Relaxed structures from a DFT study of C on Si's site at the Lomer edge dislocation in Si (Fd-3m)

They can include metastable forms and reference structures, such as a clean host or a free molecule. Learned potentials proposed many of the starting structures, and made any amorphous part.

The defect in the dipole's cell (CSi559), relaxed in r2SCAN:
560
Lattice="19.118 -19.3038 -1.9265 19.1181 19.3038 1.9234 0 0 15.3992" pbc="T T T"
Si 19.193 -17.248 0
Si 21.21 -15.867 -0.002
Si 17.38 -15.844 -0.002
Si 15.881 -11.685 0.002
Si 19.617 -11.741 -0.001
Si 23.464 -11.731 -0.002
Si 14 -10.353 0.036
Si 25.445 -10.365 -0.003
Si 17.771 -10.322 0.001
Si 21.544 -10.345 -0.002
Si 8.274 -6.476 0.001
Si 12.113 -6.475 0
Si 15.818 -6.32 0
Si 19.528 -6.195 -0.002
Si 23.396 -6.16 -0.004
Si 27.351 -6.026 -0.003
Si 31.274 -6.026 -0.003
Si 10.193 -5.239 0
Si 6.492 -5.026 0
Si 13.895 -5.026 0
Si 17.571 -4.824 -0.002
Si 21.392 -4.805 -0.003
Si 25.289 -4.73 -0.004
Si 33.335 -4.731 -0.004
Si 29.312 -4.559 -0.003
Si 9.002 -1.245 -0.001
Si 11.385 -1.245 -0.001
Si 5.409 -0.766 0
Si 14.977 -0.765 -0.001
Si 1.539 -0.71 0
Si 18.849 -0.71 -0.001
Si 22.725 -0.662 -0.001
Si 35.899 -0.661 -0.002
Si 26.683 -0.495 0.02
Si 31.942 -0.495 0.02
Si 12.066 -11.638 0.054
Si 18.85 -18.595 1.923
Si 17.523 -14.484 1.923
Si 21.37 -14.494 1.923
Si 19.494 -13.11 1.923
Si 23.381 -13.135 1.922
Si 15.754 -12.99 1.924
Si 10.194 -9.021 1.924
Si 14.038 -9.023 1.924
Si 17.779 -8.985 1.923
Si 21.549 -8.953 1.922
Si 25.448 -8.929 1.922
Si 29.312 -8.921 1.922
Si 8.266 -7.752 1.924
Si 12.121 -7.751 1.924
Si 15.883 -7.634 1.924
Si 19.623 -7.562 1.923
Si 23.468 -7.564 1.922
Si 27.375 -7.476 1.922
Si 10.193 -3.994 1.924
Si 6.584 -3.724 1.924
Si 13.804 -3.724 1.924
Si 17.384 -3.466 1.923
Si 21.214 -3.435 1.922
Si 25.163 -3.333 1.92
Si 33.461 -3.333 1.92
Si 29.312 -3.1 1.923
Si 8.505 -2.478 1.924
Si 11.882 -2.479 1.924
Si 4.986 -2.101 1.925
Si 15.4 -2.1 1.923
Si 19.194 -2.057 1.923
Si 23.054 -2.018 1.922
Si 35.57 -2.018 1.921
Si 27.058 -1.883 1.922
Si 31.566 -1.883 1.922
Si 7.937 1.896 1.925
Si 12.45 1.896 1.924
Si 3.934 2.022 1.925
Si 16.453 2.023 1.924
Si 20.313 2.056 1.925
Si 24.108 2.098 1.925
Si 34.517 2.099 1.923
Si 10.193 3.113 1.924
Si 6.041 3.344 1.924
Si 14.346 3.343 1.924
Si 18.296 3.437 1.924
Si 22.126 3.459 1.924
Si 25.696 3.727 1.934
Si 32.928 3.727 1.933
Si 8.255 7.488 1.924
Si 12.132 7.487 1.924
Si 16.042 7.572 1.924
Si 19.889 7.562 1.925
Si 23.624 7.619 1.927
Si 10.194 8.932 1.923
Si 14.06 8.939 1.924
Si 17.961 8.957 1.924
Si 21.734 8.982 1.926
Si 29.312 9.007 1.919
Si 23.687 12.983 1.924
Si 16.11 13.143 1.923
Si 19.977 13.108 1.923
Si 18.114 14.499 1.923
Si 21.933 14.479 1.923
Si 27.663 2.568 1.981
Si 30.962 2.566 1.982
Si 27.439 7.666 1.977
Si 25.505 8.95 1.96
Si 29.313 4.154 2.212
Si 19.194 -17.249 3.847
Si 21.21 -15.867 3.848
Si 17.381 -15.844 3.848
Si 15.881 -11.684 3.845
Si 19.617 -11.741 3.846
Si 23.463 -11.731 3.847
Si 12.067 -11.637 3.793
Si 14 -10.353 3.812
Si 25.445 -10.366 3.847
Si 17.771 -10.322 3.846
Si 21.544 -10.346 3.846
Si 8.274 -6.476 3.848
Si 12.113 -6.475 3.848
Si 15.818 -6.32 3.848
Si 19.528 -6.195 3.848
Si 23.397 -6.161 3.847
Si 27.35 -6.028 3.847
Si 31.274 -6.028 3.847
Si 10.193 -5.24 3.849
Si 6.492 -5.026 3.849
Si 13.895 -5.026 3.848
Si 17.571 -4.823 3.848
Si 21.392 -4.805 3.848
Si 25.289 -4.73 3.847
Si 33.335 -4.731 3.847
Si 29.312 -4.564 3.847
Si 9.002 -1.245 3.849
Si 11.384 -1.246 3.85
Si 5.41 -0.767 3.85
Si 14.976 -0.766 3.848
Si 1.541 -0.712 3.85
Si 18.846 -0.712 3.848
Si 22.72 -0.667 3.848
Si 35.905 -0.667 3.847
Si 26.657 -0.542 3.847
Si 31.968 -0.542 3.847
Si 7.545 0.544 3.849
Si 12.841 0.544 3.849
Si 3.603 0.667 3.85
Si 16.784 0.667 3.848
Si 20.656 0.709 3.848
Si 24.527 0.765 3.848
Si 34.098 0.766 3.847
Si 28.119 1.239 3.847
Si 30.505 1.239 3.848
Si 10.193 4.575 3.849
Si 6.16 4.743 3.849
Si 14.226 4.742 3.849
Si 18.135 4.81 3.849
Si 21.983 4.818 3.848
Si 25.707 5.037 3.847
Si 32.917 5.036 3.847
C 29.312 5.219 3.848
Si 8.227 6.039 3.849
Si 12.16 6.038 3.849
Si 16.124 6.169 3.849
Si 20.012 6.193 3.848
Si 23.752 6.313 3.848
Si 27.685 6.273 3.848
Si 30.939 6.273 3.847
Si 17.957 10.35 3.848
Si 21.726 10.319 3.848
Si 25.467 10.28 3.848
Si 14.058 10.375 3.848
Si 16.038 11.739 3.848
Si 19.881 11.741 3.848
Si 23.622 11.67 3.848
Si 12.131 11.827 3.848
Si 22.12 15.837 3.848
Si 18.292 15.869 3.848
Si 20.311 17.247 3.848
Si 29.313 4.154 5.484
Si 14.019 -9.054 5.746
Si 27.663 2.567 5.713
Si 30.961 2.566 5.714
Si 27.439 7.667 5.717
Si 25.505 8.951 5.737
Si 18.848 -18.594 5.773
Si 17.574 -14.486 5.772
Si 21.392 -14.495 5.772
Si 19.527 -13.107 5.772
Si 23.393 -13.134 5.772
Si 15.82 -12.994 5.771
Si 10.194 -9.015 5.775
Si 17.775 -8.988 5.771
Si 21.547 -8.953 5.771
Si 25.447 -8.929 5.772
Si 29.312 -8.921 5.772
Si 8.264 -7.753 5.771
Si 12.123 -7.753 5.771
Si 15.867 -7.654 5.759
Si 19.62 -7.564 5.771
Si 23.466 -7.564 5.772
Si 27.375 -7.476 5.772
Si 10.193 -3.995 5.774
Si 6.583 -3.725 5.774
Si 13.804 -3.725 5.773
Si 17.385 -3.466 5.773
Si 21.214 -3.435 5.773
Si 25.164 -3.333 5.774
Si 33.461 -3.334 5.774
Si 29.313 -3.1 5.771
Si 8.505 -2.48 5.774
Si 11.882 -2.48 5.774
Si 4.987 -2.101 5.774
Si 15.4 -2.101 5.773
Si 19.194 -2.057 5.773
Si 23.054 -2.018 5.773
Si 35.57 -2.018 5.772
Si 27.058 -1.883 5.772
Si 31.566 -1.883 5.772
Si 7.937 1.895 5.774
Si 12.45 1.895 5.774
Si 3.935 2.022 5.774
Si 16.453 2.022 5.773
Si 20.312 2.055 5.772
Si 24.108 2.098 5.771
Si 34.517 2.099 5.769
Si 10.193 3.112 5.774
Si 6.041 3.344 5.774
Si 14.345 3.343 5.774
Si 18.295 3.437 5.773
Si 22.125 3.459 5.774
Si 25.697 3.727 5.762
Si 32.927 3.727 5.761
Si 8.255 7.487 5.774
Si 12.132 7.487 5.774
Si 16.042 7.572 5.773
Si 19.889 7.562 5.771
Si 23.624 7.62 5.769
Si 10.194 8.931 5.773
Si 14.06 8.938 5.773
Si 17.962 8.956 5.772
Si 21.734 8.982 5.77
Si 29.312 9.007 5.777
Si 23.687 12.984 5.772
Si 16.11 13.142 5.774
Si 19.977 13.108 5.773
Si 18.113 14.499 5.773
Si 21.933 14.48 5.773
Si 29.312 5.221 7.577
Si 19.198 -17.249 7.698
Si 21.215 -15.866 7.697
Si 17.389 -15.841 7.698
Si 15.89 -11.682 7.696
Si 19.626 -11.739 7.697
Si 23.468 -11.73 7.697
Si 12.116 -11.567 7.697
Si 25.448 -10.364 7.698
Si 10.194 -10.292 7.7
Si 14.04 -10.304 7.695
Si 17.779 -10.32 7.697
Si 21.55 -10.343 7.698
Si 8.272 -6.479 7.697
Si 12.115 -6.478 7.697
Si 15.812 -6.332 7.688
Si 19.526 -6.197 7.697
Si 23.396 -6.161 7.698
Si 27.351 -6.026 7.697
Si 31.274 -6.026 7.697
Si 10.193 -5.245 7.697
Si 6.492 -5.028 7.698
Si 13.896 -5.028 7.697
Si 17.565 -4.832 7.692
Si 21.39 -4.806 7.698
Si 25.288 -4.731 7.698
Si 33.336 -4.731 7.698
Si 29.312 -4.56 7.697
Si 9.002 -1.247 7.7
Si 11.385 -1.248 7.7
Si 5.409 -0.768 7.699
Si 14.977 -0.767 7.698
Si 1.54 -0.713 7.7
Si 18.847 -0.713 7.699
Si 22.725 -0.662 7.697
Si 35.9 -0.662 7.695
Si 26.682 -0.495 7.675
Si 31.943 -0.495 7.674
Si 7.545 0.543 7.699
Si 12.841 0.543 7.699
Si 3.603 0.667 7.699
Si 16.784 0.668 7.698
Si 20.657 0.71 7.698
Si 24.532 0.775 7.696
Si 34.093 0.775 7.695
Si 28.127 1.322 7.656
Si 30.497 1.322 7.657
Si 10.193 4.575 7.699
Si 6.168 4.743 7.699
Si 14.219 4.742 7.699
Si 18.114 4.809 7.698
Si 21.932 4.817 7.698
Si 25.616 5.028 7.689
Si 33.008 5.028 7.689
Si 8.231 6.039 7.699
Si 12.156 6.038 7.699
Si 16.111 6.169 7.699
Si 19.979 6.196 7.698
Si 23.686 6.31 7.695
Si 27.407 6.47 7.69
Si 31.217 6.47 7.689
Si 25.486 10.249 7.67
Si 17.959 10.349 7.698
Si 21.731 10.316 7.695
Si 14.059 10.374 7.698
Si 23.639 11.65 7.684
Si 16.039 11.738 7.698
Si 19.885 11.739 7.697
Si 12.131 11.827 7.699
Si 22.12 15.838 7.698
Si 18.292 15.869 7.699
Si 20.311 17.247 7.698
Si 18.85 -18.595 9.622
Si 17.578 -14.485 9.623
Si 21.394 -14.495 9.622
Si 19.53 -13.106 9.622
Si 23.395 -13.134 9.622
Si 15.826 -12.991 9.623
Si 10.194 -9.013 9.624
Si 14.043 -9.021 9.624
Si 17.779 -8.986 9.623
Si 21.551 -8.951 9.624
Si 25.449 -8.927 9.623
Si 29.312 -8.919 9.623
Si 8.262 -7.75 9.624
Si 12.125 -7.75 9.624
Si 15.885 -7.632 9.624
Si 19.624 -7.563 9.623
Si 23.47 -7.56 9.625
Si 27.376 -7.473 9.623
Si 10.193 -4 9.624
Si 6.582 -3.728 9.624
Si 13.805 -3.727 9.623
Si 17.38 -3.475 9.622
Si 21.215 -3.434 9.622
Si 25.172 -3.317 9.614
Si 33.453 -3.318 9.614
Si 29.313 -3.088 9.617
Si 8.505 -2.483 9.623
Si 11.882 -2.484 9.624
Si 4.986 -2.103 9.624
Si 15.4 -2.102 9.623
Si 19.19 -2.063 9.622
Si 23.055 -2.014 9.621
Si 35.569 -2.014 9.62
Si 27.067 -1.856 9.609
Si 31.557 -1.856 9.609
Si 7.938 1.895 9.623
Si 12.449 1.895 9.623
Si 3.937 2.021 9.624
Si 16.45 2.021 9.623
Si 20.308 2.055 9.622
Si 24.107 2.106 9.621
Si 34.518 2.107 9.62
Si 27.626 2.5 9.615
Si 30.999 2.499 9.615
Si 10.193 3.112 9.623
Si 6.043 3.344 9.623
Si 14.343 3.343 9.624
Si 18.291 3.438 9.623
Si 22.117 3.462 9.623
Si 25.699 3.733 9.619
Si 32.924 3.734 9.618
Si 29.312 4.013 9.568
Si 8.257 7.488 9.624
Si 12.131 7.488 9.624
Si 16.037 7.573 9.624
Si 19.88 7.565 9.623
Si 23.615 7.622 9.62
Si 27.39 7.736 9.62
Si 10.194 8.932 9.624
Si 14.057 8.939 9.624
Si 17.956 8.96 9.624
Si 21.726 8.984 9.622
Si 25.466 8.999 9.619
Si 23.694 12.972 9.612
Si 16.111 13.142 9.624
Si 19.979 13.106 9.623
Si 18.115 14.498 9.623
Si 21.939 14.471 9.618
Si 19.198 -17.25 11.547
Si 21.214 -15.866 11.547
Si 17.389 -15.842 11.547
Si 19.626 -11.74 11.548
Si 23.468 -11.73 11.547
Si 12.116 -11.567 11.55
Si 25.448 -10.364 11.547
Si 10.194 -10.293 11.548
Si 17.779 -10.321 11.549
Si 21.549 -10.344 11.547
Si 19.528 -6.196 11.548
Si 23.402 -6.15 11.547
Si 27.352 -6.02 11.547
Si 31.272 -6.02 11.547
Si 13.896 -5.027 11.55
Si 21.392 -4.803 11.548
Si 25.297 -4.713 11.547
Si 33.327 -4.714 11.547
Si 29.312 -4.55 11.547
Si 9.002 -1.248 11.547
Si 11.385 -1.248 11.548
Si 5.41 -0.768 11.549
Si 14.976 -0.768 11.547
Si 1.541 -0.714 11.548
Si 18.846 -0.714 11.546
Si 22.724 -0.662 11.547
Si 35.901 -0.661 11.546
Si 26.67 -0.523 11.547
Si 31.955 -0.522 11.546
Si 7.545 0.543 11.548
Si 12.841 0.543 11.548
Si 3.604 0.667 11.549
Si 16.783 0.667 11.548
Si 20.655 0.709 11.546
Si 24.53 0.775 11.547
Si 34.095 0.776 11.546
Si 28.123 1.271 11.547
Si 30.501 1.27 11.547
Si 10.193 4.574 11.549
Si 6.169 4.742 11.548
Si 14.218 4.742 11.549
Si 18.112 4.809 11.548
Si 21.928 4.818 11.548
Si 25.607 5.029 11.547
Si 33.017 5.029 11.547
Si 29.312 5.226 11.548
Si 8.231 6.039 11.549
Si 12.156 6.038 11.549
Si 16.11 6.17 11.549
Si 19.976 6.197 11.548
Si 23.68 6.313 11.547
Si 27.399 6.466 11.547
Si 31.226 6.467 11.546
Si 21.726 10.318 11.548
Si 25.463 10.282 11.548
Si 14.057 10.377 11.549
Si 19.881 11.741 11.549
Si 23.621 11.672 11.548
Si 12.13 11.831 11.55
Si 22.125 15.828 11.548
Si 18.291 15.87 11.548
Si 20.315 17.241 11.547
Si 15.89 -11.682 11.55
Si 14.039 -10.305 11.553
Si 8.272 -6.478 11.551
Si 12.115 -6.478 11.551
Si 15.813 -6.331 11.559
Si 10.193 -5.245 11.551
Si 6.491 -5.027 11.55
Si 17.566 -4.831 11.553
Si 17.954 10.352 11.55
Si 16.036 11.743 11.551
Si 18.847 -18.592 13.474
Si 17.574 -14.487 13.473
Si 21.392 -14.496 13.472
Si 19.526 -13.108 13.473
Si 23.393 -13.134 13.472
Si 15.82 -12.995 13.475
Si 14.019 -9.054 13.501
Si 10.194 -9.015 13.473
Si 17.775 -8.988 13.475
Si 21.548 -8.952 13.472
Si 25.448 -8.927 13.471
Si 29.312 -8.919 13.471
Si 8.264 -7.753 13.477
Si 12.123 -7.753 13.476
Si 15.866 -7.654 13.487
Si 19.62 -7.564 13.473
Si 23.468 -7.561 13.47
Si 27.375 -7.473 13.471
Si 10.193 -3.994 13.474
Si 6.583 -3.724 13.475
Si 13.804 -3.724 13.474
Si 17.386 -3.465 13.473
Si 21.216 -3.432 13.472
Si 25.173 -3.316 13.479
Si 33.452 -3.317 13.48
Si 29.313 -3.088 13.476
Si 8.505 -2.479 13.473
Si 11.882 -2.48 13.474
Si 4.986 -2.101 13.475
Si 15.4 -2.1 13.473
Si 19.195 -2.055 13.473
Si 23.056 -2.013 13.473
Si 35.568 -2.013 13.472
Si 27.068 -1.855 13.485
Si 31.557 -1.856 13.485
Si 7.938 1.895 13.473
Si 12.449 1.894 13.473
Si 3.937 2.021 13.474
Si 16.451 2.021 13.473
Si 20.308 2.054 13.472
Si 24.107 2.106 13.473
Si 34.518 2.107 13.472
Si 27.626 2.499 13.479
Si 30.999 2.499 13.48
Si 10.193 3.112 13.473
Si 6.043 3.344 13.473
Si 14.343 3.343 13.473
Si 18.291 3.438 13.473
Si 22.117 3.461 13.472
Si 25.699 3.733 13.475
Si 32.924 3.733 13.475
Si 29.312 4.012 13.528
Si 8.257 7.488 13.473
Si 12.131 7.487 13.473
Si 16.037 7.573 13.474
Si 19.881 7.564 13.474
Si 23.615 7.621 13.474
Si 27.39 7.736 13.474
Si 10.194 8.932 13.473
Si 14.057 8.939 13.474
Si 17.956 8.958 13.474
Si 21.727 8.983 13.474
Si 25.466 8.998 13.477
Si 23.693 12.972 13.483
Si 19.977 13.107 13.474
Si 16.104 13.153 13.474
Si 18.113 14.5 13.474
Si 21.938 14.472 13.478
Si 7.544 0.544 15.399
Si 12.841 0.545 15.398
Si 3.602 0.668 15.399
Si 16.785 0.668 15.398
Si 20.658 0.712 15.398
Si 24.532 0.774 15.399
Si 34.093 0.775 15.398
Si 28.127 1.322 15.438
Si 30.497 1.322 15.438
Si 10.193 4.574 15.398
Si 6.168 4.742 15.398
Si 14.219 4.741 15.398
Si 18.114 4.808 15.398
Si 21.932 4.816 15.398
Si 25.616 5.028 15.405
Si 33.008 5.028 15.405
Si 8.231 6.038 15.398
Si 12.156 6.038 15.398
Si 16.111 6.169 15.398
Si 19.98 6.195 15.399
Si 23.686 6.309 15.399
Si 27.407 6.469 15.404
Si 31.217 6.469 15.404
Si 25.487 10.249 15.426
Si 21.731 10.316 15.4
Si 14.058 10.376 15.398
Si 17.958 10.35 15.398
Si 23.639 11.65 15.412
Si 16.038 11.742 15.397
Si 19.885 11.74 15.399
Si 12.131 11.83 15.397
Si 22.119 15.838 15.398
Si 18.29 15.872 15.398
Si 20.31 17.248 15.398
Si 29.312 5.221 15.518
